Relaxed crystal structures

Cu7Ge (P21/m), relaxed in r2SCAN:
{"group": "P2_1/m", "cell": {"a": 10.248, "b": 4.17, "c": 4.449, "beta": 90.74}, "sites": [["Cu", "2e", -0.0016, 0.25, 0.658], ["Cu", "2e", 0.2521, 0.25, 0.6597], ["Cu", "2e", 0.4985, 0.25, 0.6665], ["Cu", "2e", 0.7445, 0.25, 0.6714], ["Cu", "2e", 0.1276, 0.25, 0.1598], ["Cu", "2e", 0.378, 0.25, 0.1666], ["Cu", "2e", 0.6211, 0.25, 0.1691], ["Ge", "2e", 0.8693, 0.25, 0.1699]]}

Cu7Sb (P21/m), relaxed in r2SCAN:
{"group": "P2_1/m", "cell": {"a": 10.887, "b": 4.221, "c": 4.506, "beta": 89.38}, "sites": [["Cu", "2e", -0.001, 0.25, 0.6531], ["Cu", "2e", 0.2704, 0.25, 0.6729], ["Cu", "2e", 0.4993, 0.25, 0.6682], ["Cu", "2e", 0.7276, 0.25, 0.6598], ["Cu", "2e", 0.148, 0.25, 0.2004], ["Cu", "2e", 0.3844, 0.25, 0.1727], ["Cu", "2e", 0.6128, 0.25, 0.1618], ["Sb", "2e", 0.8664, 0.25, 0.1644]]}
